Relaxed structures: amorphous SiO2/HfO2 with an oxide layer of 75% Mo and 25% Ga

Each slab has the added oxide between SiO2 below and HfO2 above. Learned potentials melted, quenched and relaxed it. DFT then relaxed only its middle, for up to 12 steps.

A slab (Ga2Hf24Mo6O117Si24), relaxed in r2SCAN:
173
Lattice="10.5 0 0 0 10.5 0 0 0 30" pbc="T T F"
O 7.251 0.693 5.132
O 4.544 0.043 5.215
O 0.292 7.362 5.162
O 9.718 9.804 5.247
O 1.915 9.595 5.287
O 3.735 7.748 5.357
O 5.562 2.706 5.605
O 0.119 4.393 5.58
Si 0.486 8.895 5.732
Si 3.477 9.357 5.737
Si 5.759 1.071 5.769
Si 8.717 0.44 5.863
O 9.642 1.796 5.862
O 4.323 5.068 5.862
Si 0.344 5.976 6.059
Si 3.5 6.407 6.319
Si 5.507 4.121 6.477
O 1.92 6.02 6.536
Si 10.071 3.192 6.574
O 6.832 5.11 6.609
O 9.479 6.137 6.988
O 8.721 3.647 7.339
O 8.28 10.356 7.335
O 5.866 0.78 7.365
O 0.529 8.757 7.366
O 3.595 9.379 7.366
Si 8.234 5.179 7.476
O 4.152 6.838 7.746
O 0.654 3.058 7.79
O 6.113 8.684 7.751
O 5.189 3.599 7.985
Si 6.819 10.139 8.018
Si 4.563 8.34 8.17
O 0.574 0.648 8.362
Si 0.458 9.596 8.738
O 7.997 5.61 9
Si 0.441 2.095 9.067
Si 5.263 3.767 9.589
O 9.653 9.092 9.569
O 6.91 10.142 9.638
O 4.298 8.773 9.662
O 1.664 9.357 9.812
O 9.517 2.175 9.882
O 1.601 2.314 10.175
O 3.742 3.975 10.236
O 6.125 2.562 10.277
O 10.193 4.575 10.309
O 5.73 5.186 10.342
Si 8.841 5.489 10.386
O 9.013 6.946 11.01
Si 9.377 3.261 11.132
Si 4.281 5.262 11.13
O 3.683 6.731 11.079
Si 9.448 8.486 11.065
Si 4.215 8.248 11.164
Si 6.762 9.678 11.192
O 8.152 4.386 11.392
Si 1.615 9.494 11.433
O 5.749 8.469 11.647
Si 6.498 2.032 11.778
Si 1.46 2.068 11.764
O 8.233 9.305 11.752
O 6.164 0.471 11.931
O 0.326 8.624 11.915
O 1.339 0.481 11.986
O 3.072 9.047 11.978
O 8.137 2.151 12.127
O 0.039 2.775 12.27
O 2.752 2.585 12.573
O 4.126 4.867 12.699
O 5.494 2.704 12.854
Si 4.048 3.336 13.17
Ga 8.919 1.884 13.832
O 10.342 0.782 14.418
O 1.716 7.147 14.399
O 7.578 1.049 14.696
O 3.812 3.23 14.799
O 9.329 3.386 14.894
O 3.587 9.119 14.927
O 4.214 6.558 15.299
O 2.258 0.892 15.406
Mo 2.636 7.898 15.595
O 6.096 4.427 15.692
O 5.088 0.759 15.838
Mo 3.648 1.759 15.902
Mo 0.193 0.186 16.066
Mo 9.787 4.399 16.307
O 8.984 5.874 16.252
O 1.16 9.157 16.253
Hf 7.072 0.47 16.448
O 1.068 4.776 16.36
Mo 5.152 5.596 16.47
O 9.059 10.234 16.534
O 0.358 1.494 17.255
O 6.321 6.619 17.337
O 6.677 9.292 17.349
O 2.774 7.187 17.427
O 3.905 4.767 17.544
O 3.388 2.209 17.555
O 6.803 2.107 17.706
Ga 2.122 5.273 17.773
O 9.446 3.655 17.909
Hf 6.688 8.039 18.819
O 1.685 3.728 19.022
O 4.718 8.996 19.091
O 8.694 9.011 19.145
O 1.302 6.248 19.227
O 8.494 1.261 19.328
Hf 10.36 2.317 19.294
O 1.375 8.865 19.311
O 5.028 1.112 19.357
O 8.463 6.535 19.351
O 1.571 1.211 19.488
Mo 6.65 2.19 19.486
O 4.94 6.584 19.484
Hf 3.194 7.744 19.499
Hf 3.283 2.411 19.675
O 5.199 3.485 19.732
Hf 10.178 7.755 19.687
O 7.577 3.609 20.061
O 10.168 3.856 20.662
O 6.711 9.118 20.734
Hf 1.412 4.943 20.811
Hf 4.852 5.2 20.84
Hf 8.507 5.226 20.811
Hf 4.926 10.139 20.789
Hf 8.504 10.256 20.764
Hf 1.451 10.233 20.86
O 3.14 3.873 21.079
O 3.189 9.081 21.096
O 10.216 1.112 21.211
O 6.743 1.175 21.187
O 3.088 6.39 21.22
O 10.179 9.069 21.205
O 3.287 1.111 21.299
O 10.249 6.375 21.3
O 6.688 5.976 21.368
O 4.953 5.186 22.949
O 1.455 10.439 22.948
O 4.952 10.435 22.95
O 8.451 10.438 22.947
O 1.454 5.188 22.951
O 8.451 5.189 22.952
O 1.454 2.465 23.144
O 4.953 2.462 23.144
O 8.452 2.465 23.143
O 1.452 7.714 23.142
O 4.953 7.711 23.144
O 8.452 7.713 23.143
Hf 3.202 1.348 23.435
Hf 6.702 1.348 23.434
Hf 10.203 1.351 23.431
Hf 3.201 6.597 23.432
Hf 6.701 6.597 23.435
Hf 10.201 6.599 23.435
Hf 1.454 3.934 24.535
Hf 4.953 3.933 24.533
Hf 8.453 3.933 24.534
Hf 1.454 9.184 24.531
Hf 4.953 9.181 24.533
Hf 8.453 9.184 24.53
O 3.203 5.225 24.905
O 6.7 5.224 24.907
O 10.202 5.227 24.907
O 3.202 10.474 24.907
O 6.703 10.475 24.906
O 10.202 10.477 24.9
O 3.203 2.784 24.961
O 6.703 2.784 24.96
O 10.203 2.785 24.959
O 3.202 8.033 24.957
O 6.703 8.034 24.959
O 10.203 8.037 24.959

A slab (Ga2Hf24Mo6O117Si24), relaxed in r2SCAN:
173
Lattice="10.5 0 0 0 10.5 0 0 0 30" pbc="T T F"
O 6.674 5.241 5.111
O 9.338 4.465 5.252
O 8.583 6.984 5.341
O 5.724 2.921 5.355
O 5.652 0.36 5.485
O 0.932 2.723 5.628
O 3.814 4.537 5.566
O 0.122 8.522 5.583
O 7.84 9.416 5.579
Si 8.158 5.497 5.741
O 5.369 8.294 5.731
O 1.144 0.239 5.826
Si 5.435 4.437 5.81
O 3.397 1.702 5.918
O 3.029 6.829 5.947
Si 9.041 8.372 5.997
Si 5.002 1.686 6.101
Si 6.322 9.556 6.145
Si 0.051 3.935 6.206
Si 1.845 1.586 6.328
O 1.177 5.092 6.428
Si 1.333 9.261 6.429
Si 2.759 5.348 6.529
O 2.973 9.179 6.472
Si 4.019 7.942 6.563
O 5.596 4.886 7.372
O 8.157 5.403 7.368
O 5.412 1.902 7.647
O 9.838 3.473 7.6
O 8.956 8.503 7.619
O 6.14 9.698 7.763
O 1.737 1.59 7.948
O 4.577 7.365 8
O 0.969 8.95 7.986
O 3.217 5.222 8.112
Si 8.679 4.283 8.419
Si 4.744 5.787 8.425
Si 9.995 9.21 8.631
O 9.903 0.354 8.681
O 7.448 3.324 8.877
Si 6.109 2.385 9.013
Si 0.765 1.186 9.159
Si 5.859 10.001 9.339
O 6.503 0.965 9.724
O 9.351 5.039 9.669
O 4.849 3.11 9.767
O 5.495 5.729 9.833
O 4.287 10.059 9.868
O 0.278 2.446 10.027
O 1.834 0.408 10.135
O 9.785 8.546 10.056
O 6.549 8.802 10.165
Si 3.259 0.252 10.914
Si 4.014 3.187 11.178
O 2.385 3.483 11.266
Si 9.215 5.164 11.28
Si 6.004 5.477 11.373
Si 0.834 2.908 11.484
O 7.58 4.992 11.506
O 4.008 1.574 11.58
Si 9.617 8.227 11.629
O 9.794 6.607 11.784
Si 6.58 8.445 11.757
O 10.223 4.028 11.947
O 4.881 4.379 11.935
O 5.952 6.964 12.033
O 8.138 8.536 12.182
O 0.168 9.249 12.335
O 2.668 10.019 12.288
O 0.814 1.541 12.428
O 5.733 9.556 12.548
Si 1.114 10.47 12.823
O 6.456 2.323 13.007
Ga 5.826 0.628 13.369
O 9.111 0.1 14.081
O 6.86 4.853 14.232
O 2.467 4.229 14.325
O 1.408 10.372 14.427
O 4.375 0.674 14.47
Mo 6.751 3.22 14.597
Ga 3.176 9.846 14.584
O 6.744 0.697 15.055
O 3.582 8.138 15.121
O 8.297 2.708 15.384
O 10.217 7.649 15.425
Mo 8.57 0.649 15.569
O 5.384 2.957 15.745
Mo 2.118 4.364 15.967
O 10.3 1.365 16.135
O 0.414 5.062 16.089
O 5.782 6.704 16.108
O 3.046 0.033 16.434
Hf 5.139 1.039 16.555
Mo 4.664 7.85 16.571
O 8.441 9.738 16.635
Mo 1.266 0.402 16.732
O 2.453 2.72 16.687
O 3.106 5.665 16.66
O 5.486 9.421 16.701
Mo 10.143 6.679 16.789
O 8.481 6.092 16.887
O 0.61 9.41 17.051
O 6.88 1.326 17.587
O 1.078 7 18.017
O 4.034 7.54 18.334
O 1.404 0.999 18.429
O 4.247 1.295 18.384
O 9.318 7.751 18.509
O 1.464 4.277 18.593
O 6.734 4.267 18.617
O 9.222 4.198 18.674
O 6.769 7.717 18.65
Hf 8.056 9.432 18.729
O 9.13 0.767 18.778
O 3.951 4.287 18.778
Hf 2.671 2.647 18.937
Hf 7.926 2.551 18.919
Hf 2.661 5.935 18.908
Hf 7.847 5.952 18.965
O 6.448 9.825 19.856
Hf 0.12 7.775 20.147
Hf 5.265 7.817 20.113
O 1.1 9.464 20.138
Hf 0.083 0.685 20.186
Hf 5.079 0.722 20.177
O 6.415 2.36 20.247
Hf 0.054 4.245 20.16
Hf 5.377 4.223 20.159
O 1.182 2.473 20.364
O 6.382 6.01 20.424
O 1.233 6.052 20.407
O 3.863 2.492 20.635
O 9.143 2.547 20.636
O 9.145 6.025 20.569
O 3.891 6.187 20.556
O 9.081 9.383 20.552
O 4.046 9.48 20.617
O 5.049 0.755 22.26
O 10.3 0.764 22.264
O 5.043 4.258 22.255
O 10.294 4.272 22.261
O 5.05 7.754 22.263
O 10.302 7.778 22.272
O 2.513 4.261 22.448
O 2.519 0.762 22.456
O 7.769 0.762 22.46
O 7.766 4.268 22.455
O 2.52 7.764 22.459
O 7.772 7.766 22.467
Hf 3.63 2.512 22.737
Hf 8.879 2.517 22.741
Hf 3.634 6.011 22.738
Hf 3.635 9.512 22.743
Hf 8.884 6.016 22.751
Hf 8.888 9.517 22.755
Hf 1.046 0.765 23.849
Hf 6.295 0.76 23.848
Hf 1.046 4.265 23.844
Hf 6.291 4.261 23.843
Hf 1.051 7.766 23.855
Hf 6.297 7.759 23.851
O 4.994 2.512 24.213
O 10.245 2.524 24.215
O 4.998 6.004 24.216
O 10.253 6.021 24.224
O 5 9.508 24.221
O 10.251 9.524 24.235
O 2.189 2.516 24.266
O 7.436 2.513 24.266
O 2.196 6.011 24.266
O 7.441 6.01 24.276
O 2.195 9.517 24.272
O 7.441 9.513 24.277

A slab (Ga2Hf24Mo6O117Si24), relaxed in r2SCAN:
173
Lattice="10.5 0 0 0 10.5 0 0 0 30" pbc="T T F"
O 9.456 5.36 5.137
O 4.896 7.964 5.133
O 6.75 5.894 5.159
O 4.37 0.25 5.434
O 0.571 7.324 5.434
O 1.628 4.806 5.52
O 2.514 9.02 5.535
O 4.18 5.397 5.591
Si 5.356 6.507 5.752
O 6.089 2.103 5.9
O 3.513 2.834 5.878
Si 0.357 5.767 5.873
Si 4.083 9.208 5.858
O 0.042 10.028 5.888
Si 8.049 5.33 5.964
Si 1.043 8.726 6.094
Si 3.06 4.377 6.192
Si 4.574 1.642 6.252
O 7.927 3.803 6.473
O 8.487 1.21 6.669
Si 7.349 2.369 6.881
Si 9.803 0.37 7.092
O 8.207 6.273 7.285
O 5.62 6.753 7.335
O 4.476 9.098 7.438
O 0.142 5.611 7.494
O 1.114 8.47 7.686
O 0.369 1.413 7.796
O 2.906 4.525 7.816
O 4.504 1.344 7.856
O 9.441 9.755 8.22
Si 4.758 7.742 8.272
O 6.78 2.412 8.417
Si 9.351 6.058 8.399
O 3.315 7.041 8.439
Si 0.017 8.71 8.844
Si 2.845 5.611 9.015
Si 5.451 1.752 9.103
O 9.603 7.429 9.192
Si 0.656 1.59 9.393
O 9.327 4.883 9.52
O 0.869 3.145 9.728
O 1.382 5.703 9.684
O 5.5 7.981 9.681
O 2.005 0.762 9.819
O 6.018 0.521 9.987
O 4.584 2.646 10.149
Si 0.305 4.583 10.154
O 0.857 9.03 10.185
O 9.873 1.056 10.253
O 3.803 5.271 10.264
O 3.488 9.122 10.786
Si 2.086 9.917 10.76
Si 4.903 8.38 11.146
Si 6.308 0.462 11.591
O 0.248 4.78 11.747
Si 9.424 0.785 11.801
Si 4.324 2.66 11.768
O 7.804 1.029 11.915
Si 4.001 5.513 11.853
O 5.917 9.398 11.931
O 4.694 6.991 11.998
O 2.756 2.384 12.201
O 4.765 4.143 12.314
O 9.537 9.775 12.29
O 1.858 10.402 12.296
O 5.262 1.464 12.357
O 0.941 7.358 12.481
O 0.03 1.72 12.63
O 2.634 5.453 12.737
Si 1.062 5.782 12.744
Si 1.632 1.401 12.905
O 7.985 4.376 12.897
O 8.728 6.944 13.016
Ga 10.031 8.292 13.036
Mo 8.769 5.411 13.938
O 0.177 5.438 14.107
O 1.874 1.372 14.498
O 10.239 8.422 14.961
O 5.047 7.087 15.092
O 7.095 8.878 15.065
O 6.364 3.622 15.242
O 9.055 3.773 15.289
O 7.744 6.082 15.372
Mo 6.529 7.473 15.806
Ga 2.27 2.345 15.91
O 3.68 3.479 15.901
O 4.328 9.807 16.344
O 1 3.484 16.572
Mo 5.351 3.572 16.575
Mo 0.169 8.065 16.626
O 1.003 6.601 16.652
O 1.594 9.315 16.825
Mo 9.738 3.525 16.864
O 2.482 1.216 17.438
O 9.079 7.737 17.425
O 5.68 2.038 17.455
O 9.152 1.954 17.461
Mo 3.168 9.932 17.526
O 5.637 5.038 17.59
O 6.19 7.809 17.612
O 9.211 4.887 17.852
O 3.388 8.431 18.716
O 0.522 8.088 19.044
Hf 5.607 6.629 19.087
O 3.971 0.279 19.163
O 0.407 2.852 19.244
Hf 9.333 6.648 19.224
O 0.395 0.35 19.325
O 7.379 0.368 19.323
O 3.856 2.841 19.3
O 7.418 2.925 19.309
O 3.77 5.76 19.297
O 0.581 5.6 19.353
O 7.427 5.931 19.431
Hf 5.717 1.765 19.509
Hf 2.101 1.744 19.593
Hf 9.117 1.671 19.567
Hf 2.116 6.881 19.645
O 5.649 8.348 20.375
O 8.928 8.331 20.439
Hf 0.307 9.442 20.672
Hf 0.389 4.198 20.818
Hf 3.909 4.262 20.785
Hf 7.402 4.32 20.781
Hf 3.902 9.482 20.758
Hf 7.329 9.543 20.773
O 5.657 3.115 21.039
O 2.168 8.339 21.039
O 2.134 3.112 21.096
O 9.153 3.07 21.065
O 5.568 0.33 21.215
O 9.137 0.284 21.229
O 2.239 0.375 21.157
O 5.605 5.609 21.162
O 9.223 5.612 21.172
O 2.174 5.633 21.283
O 0.396 4.457 22.878
O 3.902 4.457 22.88
O 7.396 4.454 22.882
O 0.395 9.706 22.878
O 3.905 9.706 22.879
O 7.396 9.704 22.882
O 0.395 1.73 23.071
O 3.898 1.731 23.073
O 7.395 1.729 23.078
O 0.397 6.981 23.07
O 3.9 6.981 23.074
O 7.398 6.98 23.076
Hf 2.147 0.617 23.362
Hf 5.646 0.614 23.367
Hf 9.145 0.615 23.365
Hf 2.148 5.867 23.362
Hf 5.648 5.864 23.366
Hf 9.146 5.866 23.364
Hf 0.396 3.201 24.46
Hf 3.897 3.201 24.462
Hf 7.396 3.2 24.465
Hf 7.399 8.45 24.465
Hf 0.399 8.451 24.46
Hf 3.901 8.451 24.463
O 2.146 4.493 24.832
O 5.646 4.491 24.839
O 9.145 4.493 24.836
O 2.148 9.743 24.831
O 5.647 9.741 24.841
O 9.147 9.743 24.837
O 2.145 2.053 24.886
O 5.644 2.05 24.892
O 9.147 2.052 24.889
O 2.148 7.303 24.887
O 5.649 7.3 24.892
O 9.15 7.302 24.888

A slab (Ga2Hf24Mo6O117Si24), relaxed in r2SCAN:
173
Lattice="10.5 0 0 0 10.5 0 0 0 30" pbc="T T F"
O 3.771 7.743 5.095
O 9.585 5.311 5.199
O 9.465 2.635 5.322
O 9.933 0.17 5.373
O 1.26 6.575 5.372
O 5.697 9.625 5.376
O 1.648 9.165 5.473
O 7.476 1.032 5.736
Si 2.315 7.725 5.792
O 9.752 8.157 5.752
Si 10.224 6.617 5.937
O 6.062 6.858 5.867
Si 5.131 8.196 5.882
Si 9.016 1.282 6.09
O 4.958 1.707 6.073
Si 9.757 3.975 6.127
Si 0.182 9.459 6.089
Si 6.038 0.501 6.199
O 5.662 4.224 6.441
O 0.708 3.971 6.844
Si 4.71 3.021 7.011
O 3.136 3.356 7.039
Si 5.891 5.716 7.041
O 8.655 4.036 7.316
O 2.402 7.455 7.402
O 9.818 6.382 7.508
O 4.741 8.423 7.453
O 9.345 1.273 7.71
O 0.458 9.829 7.665
O 6.136 0.165 7.759
Si 1.774 3.389 7.909
O 4.539 5.926 7.932
O 7.151 5.95 8.03
Si 8.667 5.42 8.149
Si 3.788 7.325 8.209
O 1.317 1.88 8.34
Si 0.189 0.711 8.499
O 5.104 2.772 8.555
O 1.99 4.387 9.156
Si 5.721 10.347 9.291
O 4.093 10.156 9.528
O 9.107 5.316 9.707
O 3.478 7.619 9.737
O 6.423 8.989 9.891
O 0.097 0.42 10.074
Si 5.229 2.502 10.129
O 6.12 1.144 10.208
Si 3.485 9.03 10.545
O 5.847 3.889 10.699
Si 2.039 4.798 10.723
O 3.813 2.262 10.88
Si 9.792 6.142 10.916
O 5.807 6.533 10.922
O 0.89 5.911 10.978
O 9.481 7.768 11.017
O 1.98 9.293 11.022
O 3.548 5.208 11.194
Si 6 8.12 11.219
Si 5.155 5.155 11.448
Si 0.915 10.455 11.394
O 1.614 3.522 11.602
O 4.599 8.801 11.717
O 1.811 1.058 12.146
Si 2.698 2.401 12.055
O 8.908 5.895 12.312
O 7.16 8.173 12.338
Si 8.642 7.53 12.441
O 10.265 10.033 12.455
O 6.315 2.045 13.004
O 5.612 4.874 13.019
O 3.373 2.799 13.45
O 3.824 7.042 13.748
O 9.213 8.099 13.84
Mo 6.423 3.44 13.923
O 8.151 3.662 14.29
Mo 9.827 9.861 14.26
O 9.049 0.905 14.495
O 0.864 9.936 14.916
Ga 2.74 2.399 15.099
O 3.754 0.775 15.204
O 0.959 2.56 15.351
Mo 3.612 6.835 15.402
O 5.721 3.071 15.519
O 2.202 5.764 15.491
Hf 9.533 2.815 15.64
O 4.862 8.598 15.766
O 4.842 5.751 16.095
O 8.701 9.338 16.26
Mo 4.621 10.237 16.349
O 10.455 7.457 16.421
O 3.199 3.514 16.516
O 2.587 8.135 16.5
O 9.989 4.443 16.619
O 6.22 0.395 16.736
O 8.775 1.753 17.035
Hf 1.349 4.593 17.08
Si 9.03 7.93 17.08
Hf 5.013 3.957 17.281
O 7.715 7.076 17.319
Ga 8 0.192 17.366
O 0.884 9.991 17.451
O 6.961 4.688 17.621
Mo 1.188 8.351 17.616
O 3.655 10.432 17.819
O 1.57 6.217 18.338
O 9.726 8.271 18.542
O 1.504 3.409 18.613
Mo 6.835 6.045 18.793
O 4.911 2.668 18.906
O 4.907 5.219 18.863
O 5.768 7.481 18.976
O 8.16 10.32 19.163
O 1.814 8.483 19.404
O 8.772 3.184 19.457
Hf 4.003 0.907 19.662
O 8.493 6.316 19.704
O 5.569 10.229 19.676
O 1.883 1.026 19.876
Hf 1.781 6.415 20.337
Hf 8.677 1.417 20.356
Hf 8.897 8.554 20.432
Hf 1.62 3.12 20.498
Hf 4.888 3.989 20.542
O 6.734 4.942 20.517
O 3.008 4.772 20.61
O 0.361 4.938 20.709
Hf 5.133 8.624 20.661
Hf 8.882 4.542 20.774
Hf 1.509 9.85 20.889
O 10.002 10.23 20.868
O 3.618 2.379 21.126
O 3.479 7.375 21.13
O 0.107 7.62 21.14
O 3.531 10.004 21.069
O 7.041 2.075 21.19
O 10.372 2.33 21.217
O 7.045 8.035 21.177
O 1.725 3.602 22.77
O 5.231 3.601 22.764
O 8.729 3.603 22.767
O 1.73 8.853 22.78
O 5.232 8.854 22.78
O 8.734 8.856 22.781
O 1.73 1.075 22.967
O 5.23 1.074 22.966
O 8.73 1.075 22.974
O 1.732 6.327 22.968
O 5.231 6.328 22.963
O 8.731 6.33 22.968
Hf 3.48 2.192 23.25
Hf 6.98 2.19 23.252
Hf 10.479 2.193 23.256
Hf 3.482 7.444 23.261
Hf 6.981 7.445 23.26
Hf 10.482 7.446 23.262
Hf 5.23 4.854 24.349
Hf 1.73 4.856 24.354
Hf 8.729 4.854 24.352
Hf 1.73 10.109 24.363
Hf 5.229 10.109 24.363
Hf 8.73 10.107 24.367
O 3.481 3.563 24.719
O 6.979 3.561 24.721
O 10.476 3.562 24.727
O 3.48 8.815 24.734
O 6.982 8.813 24.736
O 10.483 8.815 24.737
O 3.48 0.759 24.785
O 6.977 0.756 24.788
O 10.481 0.758 24.788
O 3.482 6.003 24.782
O 6.978 6.002 24.781
O 10.48 6.003 24.782

A slab (Ga2Hf24Mo6O117Si24), relaxed in r2SCAN:
173
Lattice="10.5 0 0 0 10.5 0 0 0 30" pbc="T T F"
O 0.125 0.099 5.112
O 0.422 7.996 5.17
O 2.744 9.601 5.319
O 8.546 9.056 5.416
O 8.246 1.367 5.537
Si 1.164 9.407 5.578
O 7.656 3.997 5.721
O 8.871 6.288 5.679
Si 9.131 0.048 5.819
Si 9.46 7.758 5.899
O 4.395 0.877 6.269
O 6.388 6.367 6.256
O 4.925 8.612 6.334
Si 7.792 2.586 6.526
Si 7.702 5.45 6.455
Si 3.871 9.848 6.504
O 3.899 6.18 6.976
Si 5.206 7.167 7.017
O 3.931 3.467 7.08
O 6.352 2.299 7.18
O 1.158 9.436 7.189
Si 4.771 2.083 7.312
O 9.299 10.493 7.448
O 9.624 7.905 7.535
O 8.867 2.793 7.737
Si 3.706 4.853 7.912
Si 10.282 9.322 7.996
O 7.91 5.144 8.061
O 3.472 9.816 8.092
O 2.251 5.004 8.611
O 5.641 7.363 8.582
O 4.45 1.598 8.825
Si 8.786 3.986 8.848
O 10.225 4.541 9.241
O 4.75 5.006 9.164
Si 4.227 0.07 9.322
O 10.36 9.387 9.587
O 5.7 9.948 9.681
Si 1.226 4.706 9.806
Si 5.314 6.369 9.861
O 7.793 3.581 10.028
O 7.666 0.989 10.577
O 3.421 0.071 10.714
O 1.563 3.358 10.651
O 1.328 6.045 10.679
O 4.276 7.253 10.761
O 1.028 0.757 10.971
O 6.371 5.813 11.005
Si 6.553 10.399 10.977
Si 8.082 2.456 11.127
Si 0.365 9.794 11.058
O 9.664 2.508 11.327
Si 0.729 2.25 11.511
O 1.347 8.593 11.532
O 7.281 9.148 11.718
Si 1.376 7.024 11.937
O 5.538 0.587 12.071
Si 3.988 0.088 12.247
O 9.707 9.923 12.172
Si 4.132 7.541 12.364
O 7.287 2.829 12.456
Si 6.458 5.831 12.636
O 0.062 6.636 12.771
O 2.745 6.789 12.79
O 3.989 9.073 12.771
Si 8.35 9.475 12.924
O 1.031 2.389 13.073
O 8.017 5.842 13.061
O 5.494 7.055 13.096
O 3.23 0.966 13.336
O 5.742 4.682 13.618
Si 9.252 6.697 13.674
O 8.681 8.185 13.823
O 7.769 0.084 13.917
Ga 7.377 1.802 13.896
Hf 2.17 2.059 14.592
O 8.987 2.474 14.803
O 1.621 4.216 14.878
O 3.921 3.064 15.016
O 9.791 6.156 15.121
O 6.613 2.748 15.313
Mo 5.226 4.179 15.336
O 0.542 1.648 15.885
O 7.584 5.084 15.893
O 4.354 5.628 15.917
O 2.004 6.847 16.044
Mo 1.089 5.343 16.102
O 2.734 0.644 16.245
Mo 8.416 3.413 16.159
O 7.988 7.867 16.637
O 0.555 9.383 16.638
O 9.909 4.243 16.666
Mo 8.681 6.388 16.936
O 5.566 4.009 17.208
Mo 0.763 0.535 17.256
O 4.551 9.287 17.26
O 5.194 1.444 17.364
O 10.45 6.703 17.405
O 1.741 4.609 17.56
Mo 3.901 0.278 17.665
O 8.04 2.666 17.736
Ga 4.447 5.73 17.853
Hf 1.535 7.924 17.934
O 5.911 6.754 18.079
O 9.876 0.72 18.328
O 1.908 1.807 18.447
O 2.016 9.896 18.518
O 8.307 5.727 18.566
O 3.283 7.135 18.594
Hf 6.212 2.668 18.718
O 3.775 4.358 19.075
O 8.53 8.296 19.293
O 7.11 0.905 19.395
Hf 1.659 3.558 19.531
O 4.055 0.476 19.55
Hf 6.809 7.275 19.67
O 0.884 7.565 19.736
O 6.645 4.349 19.807
O 0.002 4.561 19.809
O 5.519 8.835 20.26
Hf 1.954 0.623 20.353
Hf 9.138 0.897 20.405
O 0.387 1.99 20.407
Hf 8.675 4.5 20.446
O 5.387 2.374 20.602
Hf 3.728 7.66 20.601
Hf 9.801 8.15 20.699
O 0.123 9.981 20.71
Hf 5.86 0.316 20.79
Hf 4.715 4.396 20.826
O 5.36 6.331 20.816
O 2.732 2.687 21.046
O 8.28 2.616 21.124
O 8.24 6.33 21.131
O 2.897 5.931 21.181
O 2.781 9.432 21.179
O 7.879 9.89 21.24
O 4.093 0.854 22.768
O 9.345 0.855 22.78
O 4.093 4.361 22.773
O 9.344 4.358 22.781
O 4.092 7.854 22.77
O 9.345 7.852 22.78
O 1.566 0.854 22.966
O 6.817 0.855 22.97
O 1.563 4.358 22.961
O 6.818 4.356 22.971
O 1.562 7.851 22.967
O 6.817 7.856 22.973
Hf 2.682 2.607 23.248
Hf 7.935 2.605 23.261
Hf 2.683 6.105 23.253
Hf 7.935 6.107 23.264
Hf 2.681 9.603 23.25
Hf 7.933 9.605 23.262
Hf 0.1 0.853 24.361
Hf 5.343 0.854 24.355
Hf 0.101 4.354 24.362
Hf 5.347 4.355 24.358
Hf 0.098 7.852 24.365
Hf 5.342 7.855 24.359
O 4.05 2.606 24.722
O 9.305 2.605 24.735
O 4.049 6.114 24.732
O 9.302 6.111 24.741
O 4.05 9.606 24.723
O 9.306 9.607 24.734
O 1.247 2.607 24.777
O 6.491 2.605 24.782
O 1.247 6.1 24.785
O 6.49 6.104 24.786
O 1.248 9.602 24.783
O 6.492 9.606 24.786
